Relaxed structures from a DFT study of these cases:
- a C vacancy near the interface of SiO2 on the polar faces of 4H-SiC
- a C vacancy with 4 N in place of 4 Si beside it near the interface of SiO2 on the polar faces of 4H-SiC

They can include metastable forms and reference structures, such as a clean host or a free molecule. Learned potentials proposed many of the starting structures, and made any amorphous part.

A periodic cell (C90H8N4O63Si116, charge -2), relaxed in r2SCAN:
281
Lattice="11.0972 0 0 -0.4268 11.089 0 -0.8096 0.6209 25.9901" pbc="T T T"
C 4.055 4.617 0.491
C 4.921 1.615 0.623
C 3.165 7.602 0.617
C 10.84 0.086 0.743
C 7.953 1.016 0.714
C 1.874 2.36 0.734
C 0.965 5.277 0.72
C 6.153 6.842 0.683
C 8.267 9.003 0.68
C 2.307 10.536 0.734
C 10.006 3.029 0.769
C 7.027 3.867 0.755
C 9.175 6.042 0.804
C 0.173 8.262 0.785
C 5.297 9.791 0.758
Si 3.613 2.877 1.217
Si 2.747 5.831 1.169
Si 6.589 2.152 1.326
Si 5.734 5.109 1.283
Si 7.847 7.298 1.344
Si 4.872 8.063 1.325
Si 1.885 8.794 1.33
Si 7.025 10.297 1.257
Si 4.025 11.019 1.337
Si 1.448 0.638 1.361
Si 0.597 3.555 1.378
Si 8.729 4.293 1.384
Si -0.234 6.56 1.43
Si 9.974 9.474 1.364
Si 9.622 1.341 1.483
C 3.609 2.876 3.129
C 2.744 5.819 3.111
C 1.452 0.645 3.231
C 6.584 2.126 3.203
C 0.608 3.584 3.248
C 8.725 4.33 3.249
C 5.723 5.091 3.171
C 7.868 7.296 3.219
C 4.872 8.048 3.201
C 1.895 8.78 3.21
C 9.989 9.497 3.238
C 7.027 10.288 3.167
C 4.023 11.011 3.205
C 9.589 1.365 3.31
C -0.231 6.546 3.276
Si 6.158 0.404 3.833
Si 3.17 1.155 3.826
Si 5.299 3.365 3.816
Si 2.332 4.099 3.814
Si 4.444 6.314 3.82
Si 1.488 7.047 3.848
Si 6.586 8.549 3.829
Si 3.596 9.284 3.849
Si 0.195 1.872 3.915
Si 8.284 2.608 3.884
Si 10.433 4.817 3.895
Si 7.431 5.57 3.852
Si 9.574 7.781 3.884
Si 0.608 10.002 3.867
Si 8.718 10.73 3.887
C 6.152 0.39 5.711
C 3.163 1.148 5.705
C 5.302 3.361 5.693
C 2.338 4.095 5.711
C 7.436 5.573 5.734
C 4.454 6.312 5.717
C 1.488 7.047 5.732
C 6.586 8.549 5.721
C 3.599 9.282 5.735
C 0.611 10.004 5.747
C 0.178 1.874 5.78
C 8.272 2.605 5.761
C 10.427 4.82 5.766
C 9.578 7.786 5.757
C 8.717 10.738 5.76
Si 6.544 2.111 6.345
Si 1.466 0.648 6.391
Si 9.554 1.379 6.4
Si 3.616 2.854 6.366
Si 0.64 3.603 6.387
Si 8.707 4.329 6.392
Si 5.731 5.072 6.373
Si 2.758 5.807 6.383
Si -0.223 6.551 6.375
Si 7.858 7.306 6.362
Si 4.876 8.041 6.353
Si 1.901 8.776 6.381
Si 10.005 9.513 6.395
Si 7.01 10.272 6.377
Si 4.01 11.022 6.356
C 1.448 0.652 8.248
C 6.336 2.038 8.215
C 3.752 2.711 8.238
C 0.684 3.596 8.238
C 5.739 5.071 8.248
C -0.219 6.555 8.239
C 7.853 7.321 8.228
C 4.876 8.07 8.234
C 9.507 1.39 8.27
C 8.689 4.295 8.265
C 2.77 5.779 8.252
C 1.928 8.793 8.259
C 10.004 9.527 8.269
C 7.015 10.29 8.27
C 4.043 11.196 8.262
N 4.858 1.622 8.586
Si 9.142 6.083 8.832
Si 5.297 9.828 8.809
Si 10.061 3.09 8.871
Si 6.905 3.741 8.905
Si 1.07 5.309 8.911
Si 6.159 6.799 8.894
Si 3.189 7.527 8.909
Si 0.195 8.289 8.901
Si 8.293 9.042 8.893
Si 2.286 10.559 8.926
Si -0.69 11.269 8.928
Si 7.755 0.959 8.952
Si 1.971 2.341 8.974
Si 4.062 4.521 8.982
N 2.007 10.451 10.642
C 1.818 2.322 10.748
C 10.062 3.121 10.717
C 4.074 4.742 10.748
C 9.145 6.118 10.672
C 5.413 9.707 10.694
C 6.988 3.639 10.796
C 1.06 5.333 10.806
C 6.206 6.783 10.777
C 3.172 7.623 10.801
C 0.17 8.27 10.786
C 8.291 9.082 10.782
C -0.718 11.266 10.811
C 7.776 1.11 10.92
Si 8.729 4.331 11.109
Si 1.49 0.706 11.38
Si 0.703 3.564 11.429
Si 5.713 4.981 11.389
Si 2.799 5.791 11.427
Si -0.252 6.534 11.39
Si 7.88 7.31 11.386
Si 4.897 7.953 11.439
Si 1.867 8.848 11.364
Si 10.013 9.548 11.389
Si 7.084 10.364 11.444
C 4.611 10.529 11.415
Si 9.59 1.47 11.453
N 6.827 2.235 11.529
N 4.099 11.086 12.295
C 8.765 4.383 12.828
C 6.672 2.238 13.133
C 1.518 0.691 13.281
C 5.821 5.114 13.256
C 2.789 5.885 13.349
C -0.266 6.557 13.297
C 7.906 7.301 13.282
C 1.896 8.864 13.252
C 10.016 9.571 13.26
C 7.009 10.311 13.314
C 9.599 1.478 13.421
C 0.591 3.635 13.403
C 4.916 8.1 13.385
C 4.024 11.094 13.722
Si 10.236 4.804 13.847
Si 7.638 5.455 13.793
Si 9.607 7.828 13.843
Si 6.256 0.555 13.949
Si 8.378 2.919 13.859
C 3.587 2.991 13.899
Si 5.321 3.438 13.914
Si 4.546 6.302 13.899
Si 1.451 7.105 13.861
Si 6.663 8.551 13.95
Si 0.619 10.08 13.881
Si 8.749 10.812 13.912
Si 0.249 1.894 13.971
Si 3.136 1.294 14.147
Si 2.275 4.206 14.08
Si 3.539 9.231 14.082
C 8.751 4.444 15.144
H 1.306 7.255 15.309
O 5.798 3.679 15.546
O 4.797 6.174 15.537
O 9.528 7.963 15.483
O 0.59 10.171 15.547
O 8.732 10.553 15.55
O 6.304 0.724 15.556
O 6.981 8.613 15.595
O 0.389 1.642 15.656
O 1.794 4.65 15.661
O 3.3 8.928 15.68
O 2.899 0.909 15.752
Si 8.492 9.043 16.113
H 8.722 4.478 16.231
Si 1.435 0.496 16.259
Si 5.226 4.886 16.446
Si 6.264 0.899 17.139
H 10.395 1.829 17.063
Si 2.398 5.145 17.061
Si 3.079 8.258 17.142
O 2.499 6.757 17.175
O 3.868 4.475 17.253
O 7.447 1.939 17.441
O 4.893 1.559 17.723
O 6.23 5.327 17.651
O 8.777 9.02 17.69
O 4.554 8.259 17.788
O 6.067 10.511 17.8
O 10.042 1.636 17.948
O 1.08 11.472 17.875
O 2.09 9.116 18.106
O 1.54 4.632 18.348
Si 8.656 2.249 18.44
O 8.771 3.863 18.613
Si 5.589 9.174 18.59
O 8.956 6.571 18.765
Si 8.388 8.082 18.938
O 6.78 8.166 19.014
Si 1.457 10.329 18.966
Si 4.528 2.291 19.124
Si 5.837 5.124 19.231
O 2.95 2.609 19.294
O 5.408 3.584 19.451
Si 8.677 5.175 19.548
Si 1.87 3.746 19.657
H 4.79 6.036 19.689
O 0.081 9.986 19.733
O 8.235 1.492 19.814
O 4.887 9.658 19.951
O 7.175 5.321 20.136
O 0.482 3.098 20.202
O 2.507 10.718 20.17
O 4.966 1.238 20.27
O 8.983 8.699 20.301
Si 4.063 10.84 20.647
O 9.744 4.968 20.746
O 2.442 4.669 20.899
Si 10.078 9.73 20.875
Si 8.701 1.221 21.323
Si -0.54 3.688 21.325
O 9.305 11.058 21.39
O 9.519 2.55 21.776
O 1.048 6.73 21.753
O -0.284 9.027 22.135
O 7.365 0.972 22.228
Si 1.661 5.284 22.182
O 4.519 10.727 22.201
O 0.415 4.267 22.524
Si 0.173 7.634 22.775
Si 5.63 11.548 23.064
O 9.952 6.776 23.203
O 2.54 5.56 23.51
O 5.235 1.59 23.842
O 8.832 4.435 24.085
O 1.121 7.9 24.065
O 4.045 3.687 24.192
O 2.621 1.545 24.337
O 9.774 2.012 24.309
O 5.086 5.963 24.303
O 3.927 8.15 24.255
O 6.666 8.231 24.258
O 2.382 10.085 24.315
O 8.697 10.358 24.314
O 6.153 10.636 24.277
O -0.007 11.209 24.314
Si 9.582 5.852 24.47
Si 3.671 5.171 24.606
Si 4.057 2.196 24.739
Si 5.317 7.49 24.812
Si 2.436 8.534 24.766
Si 7.304 9.654 24.822
Si 1.493 11.289 24.887
Si 9.628 11.601 24.877
Si 8.801 3.099 25.037
O 7.452 2.112 25.304
O -0.101 5.646 25.277
O 8.53 6.733 25.342
H 0.976 2.996 25.63
H 6.256 4.482 25.651
H -0.658 8.833 25.681
H 4.459 10.416 25.656

A periodic cell (C90H8N4O63Si116, charge +3, net moment 3 μB), relaxed in r2SCAN:
281
Lattice="11.0972 0 0 -0.4268 11.089 0 -0.8096 0.6209 25.9901" pbc="T T T"
C 4.055 4.635 0.524
C 3.164 7.628 0.647
C 4.93 1.633 0.66
C 6.152 6.866 0.723
C 8.271 9.03 0.719
C 10.844 0.116 0.782
C 7.957 1.044 0.755
C 1.878 2.384 0.783
C 10.007 3.053 0.812
C 7.029 3.895 0.803
C 0.967 5.305 0.755
C 9.182 6.072 0.842
C 0.178 8.291 0.837
C 5.3 9.816 0.804
C 2.31 10.563 0.779
Si 3.622 2.899 1.233
Si 2.751 5.856 1.181
Si 5.731 5.135 1.302
Si 4.871 8.085 1.344
Si 7.031 10.323 1.273
Si 1.449 0.662 1.389
Si 6.59 2.177 1.352
Si 0.598 3.581 1.401
Si 8.735 4.321 1.406
Si 7.847 7.325 1.365
Si 1.892 8.821 1.357
Si 9.976 9.504 1.389
Si 4.027 11.044 1.362
Si 9.629 1.367 1.509
Si -0.228 6.587 1.462
C 3.614 2.898 3.182
C 5.724 5.117 3.221
C 2.75 5.846 3.163
C 7.029 10.313 3.213
C 1.459 0.669 3.287
C 6.589 2.154 3.256
C 0.613 3.608 3.299
C 8.731 4.36 3.297
C -0.223 6.572 3.33
C 7.869 7.322 3.267
C 4.872 8.074 3.251
C 1.9 8.807 3.267
C 9.993 9.524 3.29
C 4.028 11.037 3.259
C 9.596 1.389 3.362
Si 6.167 0.43 3.849
Si 3.174 1.179 3.847
Si 5.305 3.394 3.838
Si 2.337 4.126 3.832
Si 4.447 6.342 3.847
Si 0.204 1.894 3.943
Si 8.292 2.635 3.901
Si 10.44 4.843 3.92
Si 7.431 5.596 3.875
Si 1.497 7.072 3.877
Si 9.577 7.806 3.907
Si 6.587 8.576 3.851
Si 3.602 9.31 3.872
Si 0.612 10.028 3.898
Si 8.717 10.753 3.914
C 6.16 0.419 5.767
C 3.174 1.17 5.777
C 0.194 1.89 5.846
C 8.284 2.631 5.806
C 5.308 3.389 5.754
C 2.345 4.119 5.769
C 10.439 4.842 5.823
C 7.434 5.596 5.793
C 4.458 6.348 5.786
C 1.5 7.074 5.799
C 9.579 7.808 5.805
C 6.583 8.575 5.774
C 3.605 9.318 5.805
C 0.615 10.033 5.818
C 8.707 10.758 5.818
Si 4.034 11.049 6.326
Si 1.479 0.667 6.431
Si 9.56 1.396 6.414
Si 6.564 2.142 6.352
Si 3.622 2.885 6.366
Si 0.647 3.622 6.412
Si 8.715 4.357 6.405
Si 5.728 5.104 6.4
Si 2.769 5.833 6.414
Si -0.22 6.579 6.395
Si 7.858 7.333 6.383
Si 4.885 8.081 6.396
Si 1.904 8.806 6.414
Si 9.996 9.534 6.418
Si 6.999 10.287 6.415
C 9.526 1.402 8.308
C 6.362 2.054 8.266
C 3.771 2.706 8.301
C 0.698 3.607 8.31
C 8.699 4.321 8.31
C 5.72 5.092 8.344
C 2.783 5.785 8.333
C -0.213 6.588 8.283
C 7.842 7.348 8.271
C 4.865 8.131 8.318
C 1.948 8.837 8.331
C 9.989 9.553 8.316
N 4.071 11.203 8.264
C 1.511 0.674 8.377
C 6.96 10.318 8.358
C 4.889 1.667 8.518
Si 10.059 3.101 8.879
Si 6.937 3.763 8.901
Si 1.054 5.346 8.941
Si 9.139 6.121 8.85
Si 6.15 6.846 8.92
Si 3.192 7.543 8.947
Si 0.19 8.328 8.925
Si 8.263 9.069 8.93
Si -0.679 11.279 8.935
Si 7.78 0.972 8.965
Si 2.015 2.401 8.982
Si 4.041 4.492 8.978
Si 5.257 9.872 8.976
Si 2.403 10.574 8.97
C 10.083 3.11 10.742
C 9.128 6.15 10.701
C 6.981 3.617 10.817
C 6.124 6.774 10.807
C 3.18 7.542 10.85
C 0.171 8.335 10.814
C 8.21 9.127 10.824
C -0.616 11.321 10.819
C 7.769 1.129 10.937
C 1.028 5.368 10.851
C 5.096 9.905 10.935
C 2.563 10.538 10.908
C 2.089 2.542 10.95
C 3.918 4.417 10.95
Si 8.762 4.367 11.126
Si 1.576 0.731 11.441
Si 5.732 4.982 11.43
Si -0.281 6.589 11.43
Si 7.837 7.321 11.426
Si 9.991 9.589 11.428
Si 9.623 1.472 11.511
N 6.962 2.279 11.548
Si 0.606 3.668 11.507
Si 2.721 5.838 11.505
Si 4.865 8.027 11.513
Si 1.891 8.778 11.453
Si 6.92 10.386 11.499
N 3.321 3.163 11.627
N 3.926 10.636 11.605
C 8.732 4.371 12.844
C 6.653 2.206 13.041
C 3.521 2.967 13.146
C 3.999 10.937 13.103
C 1.447 0.685 13.247
C 5.812 5.106 13.256
C -0.305 6.558 13.325
C 7.879 7.292 13.309
C 1.86 8.803 13.303
C 9.998 9.586 13.284
C 7.01 10.294 13.347
C 0.54 3.651 13.426
C 2.762 5.88 13.39
C 4.912 8.055 13.429
C 9.585 1.479 13.465
Si 5.318 3.415 13.746
Si 6.152 0.46 13.78
Si 3.151 1.151 13.77
Si 7.621 5.462 13.822
Si 8.37 2.915 13.891
Si 10.176 4.827 13.893
Si 4.54 6.293 13.945
Si 1.391 7.091 13.942
Si 9.576 7.842 13.875
Si 0.605 10.059 13.896
Si 0.238 1.9 14.027
Si 2.202 4.231 14.049
Si 6.652 8.542 14.008
Si 3.532 9.183 14.041
Si 8.719 10.804 13.962
C 8.682 4.431 15.174
O 5.953 0.656 15.375
O 3.057 1.044 15.412
O 5.38 3.489 15.389
H 1.229 7.18 15.387
O 4.822 6.087 15.539
O 9.538 7.98 15.493
O 0.723 10.252 15.52
O 7 8.591 15.62
O 3.327 8.949 15.646
O 8.723 10.556 15.578
O 0.537 1.698 15.655
O 1.972 4.451 15.655
Si 1.657 0.577 16.184
Si 8.5 9.047 16.169
H 8.646 4.448 16.259
Si 5.178 4.757 16.425
Si 6.175 0.801 17.005
O 2.501 6.701 17.04
H 10.46 1.783 17.149
Si 2.418 5.09 17.107
Si 3.08 8.218 17.12
O 7.444 1.78 17.218
O 3.881 4.442 17.325
O 6.319 5.077 17.504
O 6.012 10.402 17.612
O 4.867 1.491 17.673
O 8.837 9.01 17.711
O 4.543 8.171 17.765
O 1.383 11.506 17.769
O 9.987 1.458 17.923
O 2.045 9.051 18.029
Si 8.588 2.128 18.337
O 1.525 4.578 18.339
O 8.755 3.752 18.441
Si 5.619 9.098 18.526
O 8.986 6.481 18.621
Si 8.443 7.988 18.908
O 6.827 8.096 18.904
Si 1.512 10.31 18.916
Si 4.55 2.208 19.114
Si 5.912 4.996 19.131
O 2.989 2.59 19.269
O 5.487 3.469 19.389
Si 8.733 5.068 19.406
H 4.867 5.95 19.486
O 0.081 10.071 19.612
O 8.116 1.444 19.726
Si 1.886 3.689 19.675
O 4.984 9.62 19.895
O 7.242 5.24 20.011
O 2.567 10.599 20.12
O 4.982 1.156 20.242
O 0.522 2.982 20.183
O 9.091 8.566 20.251
O 9.802 4.86 20.587
Si 4.114 10.75 20.629
Si -0.987 9.706 20.785
O 2.43 4.639 20.894
Si 8.644 1.161 21.234
Si -0.533 3.596 21.27
O 9.235 10.984 21.254
O 9.493 2.473 21.689
O 1.054 6.7 21.766
O -0.207 9.043 22.045
O 7.341 0.924 22.189
Si 1.634 5.241 22.185
O 4.544 10.641 22.185
O 0.378 4.219 22.48
Si 0.2 7.658 22.753
Si 5.622 11.507 23.052
O 9.972 6.823 23.226
O 2.51 5.483 23.53
O 5.197 1.538 23.823
O 8.829 4.484 24.134
O 1.142 7.941 24.052
O 9.755 2.043 24.331
O 4.142 3.703 24.253
O 5.071 5.996 24.335
O 3.937 8.196 24.293
O 6.682 8.24 24.307
O 6.161 10.651 24.306
O 2.605 1.607 24.396
O 2.399 10.136 24.364
O 8.71 10.376 24.354
O -0.006 11.243 24.354
Si 9.597 5.9 24.49
Si 3.674 5.173 24.612
Si 4.077 2.199 24.749
Si 5.317 7.518 24.834
Si 2.439 8.575 24.773
Si 7.314 9.671 24.842
Si 1.493 11.332 24.916
Si 9.624 11.635 24.894
Si 8.792 3.135 25.059
O -0.092 5.67 25.318
O 7.437 2.15 25.351
O 8.567 6.79 25.39
H 0.979 3.017 25.678
H 6.251 4.508 25.697
H -0.65 8.858 25.731
H 4.461 10.443 25.699

A periodic cell (C90H8N4O63Si116, charge +1, net moment 1 μB), relaxed in r2SCAN:
281
Lattice="11.0972 0 0 -0.4268 11.089 0 -0.8096 0.6209 25.9901" pbc="T T T"
C 4.054 4.635 0.526
C 3.162 7.628 0.649
C 4.931 1.632 0.661
C 6.15 6.866 0.725
C 8.269 9.031 0.719
C 10.843 0.116 0.784
C 7.956 1.045 0.757
C 1.877 2.384 0.785
C 10.007 3.054 0.812
C 7.028 3.895 0.804
C 0.967 5.304 0.758
C 9.18 6.073 0.842
C 0.177 8.291 0.837
C 5.3 9.816 0.804
C 2.309 10.563 0.782
Si 3.621 2.898 1.243
Si 2.75 5.855 1.193
Si 5.73 5.134 1.312
Si 7.029 10.324 1.285
Si 1.449 0.663 1.398
Si 6.59 2.178 1.362
Si 0.598 3.581 1.409
Si 8.733 4.322 1.414
Si 7.846 7.325 1.372
Si 4.869 8.086 1.353
Si 1.89 8.821 1.366
Si 9.975 9.504 1.397
Si 4.028 11.044 1.372
Si 9.628 1.368 1.517
Si -0.23 6.587 1.468
C 3.614 2.898 3.182
C 5.722 5.117 3.221
C 2.748 5.845 3.162
C 7.028 10.313 3.214
C 1.458 0.669 3.287
C 6.588 2.154 3.256
C 0.613 3.608 3.298
C 8.73 4.36 3.296
C -0.224 6.572 3.328
C 7.868 7.322 3.265
C 4.871 8.075 3.25
C 1.9 8.807 3.267
C 9.992 9.524 3.289
C 4.028 11.037 3.26
C 9.595 1.389 3.361
Si 2.336 4.125 3.844
Si 6.165 0.43 3.863
Si 3.174 1.179 3.861
Si 8.291 2.635 3.912
Si 5.304 3.393 3.851
Si 10.44 4.842 3.929
Si 7.43 5.596 3.885
Si 4.446 6.343 3.858
Si 1.495 7.072 3.887
Si 9.576 7.806 3.916
Si 6.586 8.575 3.861
Si 3.601 9.311 3.885
Si 0.611 10.029 3.908
Si 8.716 10.753 3.925
Si 0.203 1.894 3.954
C 6.159 0.418 5.768
C 3.174 1.17 5.778
C 0.193 1.89 5.843
C 8.283 2.63 5.804
C 5.307 3.388 5.753
C 2.344 4.119 5.767
C 10.438 4.842 5.819
C 7.433 5.595 5.788
C 4.456 6.348 5.781
C 1.498 7.074 5.796
C 9.578 7.808 5.803
C 6.582 8.575 5.772
C 3.604 9.32 5.805
C 0.614 10.033 5.815
C 8.706 10.758 5.816
Si 1.478 0.668 6.445
Si 9.559 1.396 6.428
Si 6.564 2.141 6.37
Si 3.62 2.885 6.384
Si 0.646 3.621 6.425
Si 8.714 4.356 6.417
Si 5.725 5.104 6.412
Si 2.767 5.832 6.426
Si -0.221 6.578 6.406
Si 7.857 7.331 6.393
Si 4.883 8.08 6.409
Si 1.903 8.807 6.427
Si 9.996 9.534 6.429
Si 6.998 10.286 6.43
Si 4.034 11.05 6.352
C 9.525 1.402 8.306
C 6.362 2.052 8.267
C 3.767 2.708 8.303
C 0.696 3.607 8.308
C 8.696 4.321 8.3
C 5.716 5.093 8.328
C 2.781 5.786 8.329
C -0.214 6.586 8.281
C 7.842 7.345 8.268
C 4.864 8.129 8.313
C 1.945 8.837 8.326
C 9.99 9.552 8.312
N 4.07 11.203 8.261
C 1.509 0.674 8.366
C 6.962 10.314 8.35
C 4.888 1.667 8.5
Si 10.054 3.103 8.892
Si 6.929 3.766 8.921
Si 9.138 6.116 8.861
Si 6.148 6.84 8.928
Si 0.189 8.325 8.935
Si 8.263 9.067 8.938
Si -0.676 11.28 8.944
Si 7.779 0.966 8.991
Si 2.011 2.397 9.006
Si 4.044 4.495 9
Si 1.054 5.343 8.953
Si 3.19 7.544 8.958
Si 5.263 9.867 8.999
Si 2.395 10.575 8.993
C 10.079 3.116 10.742
C 9.13 6.147 10.703
C 6.999 3.64 10.802
C 6.125 6.767 10.803
C 3.176 7.542 10.846
C 0.17 8.33 10.812
C 8.214 9.123 10.82
C -0.605 11.32 10.816
C 7.795 1.115 10.937
C 3.915 4.441 10.948
C 1.024 5.372 10.85
C 5.107 9.88 10.934
C 2.548 10.525 10.907
C 2.067 2.545 10.951
Si 8.737 4.355 11.13
Si 1.593 0.733 11.431
Si 5.733 4.967 11.415
Si -0.282 6.587 11.429
Si 7.836 7.317 11.421
Si 1.9 8.794 11.443
Si 9.995 9.591 11.423
Si 9.61 1.469 11.499
N 6.874 2.24 11.513
Si 0.614 3.659 11.501
Si 2.732 5.828 11.497
Si 4.868 8.037 11.499
Si 6.915 10.394 11.482
N 3.387 3.102 11.595
N 3.948 10.7 11.578
C 8.742 4.374 12.848
C 6.666 2.21 13.068
C 4.001 10.93 13.131
C 1.461 0.687 13.246
C 3.518 2.971 13.178
C 5.811 5.095 13.251
C -0.302 6.559 13.323
C 7.879 7.293 13.304
C 1.862 8.801 13.298
C 10.001 9.587 13.28
C 7.007 10.3 13.339
C 0.544 3.654 13.428
C 2.76 5.88 13.386
C 4.911 8.049 13.421
C 9.595 1.48 13.457
Si 5.318 3.393 13.74
Si 6.141 0.477 13.769
Si 3.175 1.159 13.765
Si 7.621 5.454 13.814
Si 8.349 2.904 13.877
Si 10.179 4.82 13.889
Si 4.54 6.288 13.924
Si 1.4 7.09 13.928
Si 9.579 7.84 13.862
Si 0.616 10.061 13.881
Si 8.717 10.814 13.942
Si 0.242 1.901 14.008
Si 2.226 4.211 14.028
Si 6.646 8.548 13.987
Si 3.545 9.21 14.016
C 8.688 4.431 15.17
O 5.963 0.638 15.385
O 3.058 1.049 15.42
O 5.392 3.488 15.398
H 1.233 7.179 15.374
O 4.812 6.087 15.533
O 9.536 7.982 15.486
O 0.725 10.247 15.515
O 1.983 4.452 15.65
O 6.993 8.598 15.612
O 3.334 8.945 15.637
O 8.722 10.563 15.568
O 0.525 1.691 15.652
Si 8.495 9.052 16.141
Si 1.657 0.578 16.16
H 8.653 4.465 16.255
Si 5.179 4.759 16.407
Si 6.175 0.801 16.993
H 10.428 1.713 17.086
Si 2.427 5.09 17.084
O 2.503 6.702 17.058
Si 3.084 8.22 17.093
O 7.437 1.786 17.233
O 3.893 4.451 17.336
O 6.316 5.085 17.503
O 6.016 10.414 17.637
O 4.868 1.491 17.678
O 8.825 9.014 17.694
O 4.539 8.176 17.77
O 1.377 11.508 17.758
O 9.993 1.468 17.913
O 2.054 9.049 18.027
Si 8.593 2.13 18.326
O 1.536 4.582 18.332
O 8.756 3.752 18.458
Si 5.616 9.101 18.522
O 8.986 6.486 18.628
Si 8.439 7.997 18.889
O 6.825 8.099 18.914
Si 1.519 10.315 18.891
Si 4.554 2.213 19.107
Si 5.902 5.003 19.115
O 2.991 2.587 19.282
O 5.483 3.477 19.4
Si 8.722 5.074 19.406
H 4.861 5.955 19.488
O 0.094 10.075 19.612
O 8.135 1.446 19.726
Si 1.889 3.696 19.66
O 4.987 9.617 19.904
O 7.23 5.248 20.008
O 2.571 10.608 20.107
O 4.988 1.163 20.243
O 0.521 2.998 20.178
O 9.094 8.575 20.235
O 9.786 4.868 20.599
Si 4.115 10.756 20.617
Si -0.981 9.708 20.772
O 2.43 4.64 20.893
Si 8.653 1.163 21.23
Si -0.536 3.604 21.264
O 9.245 10.984 21.26
O 9.502 2.473 21.694
O 1.056 6.7 21.768
O -0.211 9.039 22.039
O 7.348 0.927 22.186
Si 1.636 5.239 22.182
O 4.541 10.652 22.18
O 0.376 4.223 22.479
Si 0.198 7.658 22.752
Si 5.623 11.512 23.045
O 9.972 6.822 23.227
O 2.509 5.481 23.53
O 5.201 1.544 23.822
O 8.832 4.481 24.133
O 1.141 7.942 24.05
O 9.756 2.043 24.335
O 4.138 3.702 24.254
O 5.066 5.998 24.334
O 3.932 8.195 24.294
O 6.676 8.243 24.309
O 6.161 10.652 24.297
O 2.61 1.602 24.395
O 2.394 10.134 24.365
O 8.708 10.379 24.356
O -0.006 11.246 24.356
Si 9.597 5.899 24.493
Si 3.671 5.172 24.619
Si 4.08 2.199 24.755
Si 5.313 7.519 24.842
Si 2.436 8.574 24.781
Si 7.311 9.675 24.847
Si 1.493 11.332 24.924
Si 9.625 11.636 24.902
Si 8.793 3.135 25.065
O -0.091 5.675 25.317
O 7.438 2.151 25.35
O 8.561 6.786 25.387
H 0.979 3.017 25.679
H 6.25 4.507 25.699
H -0.651 8.86 25.731
H 4.461 10.444 25.7
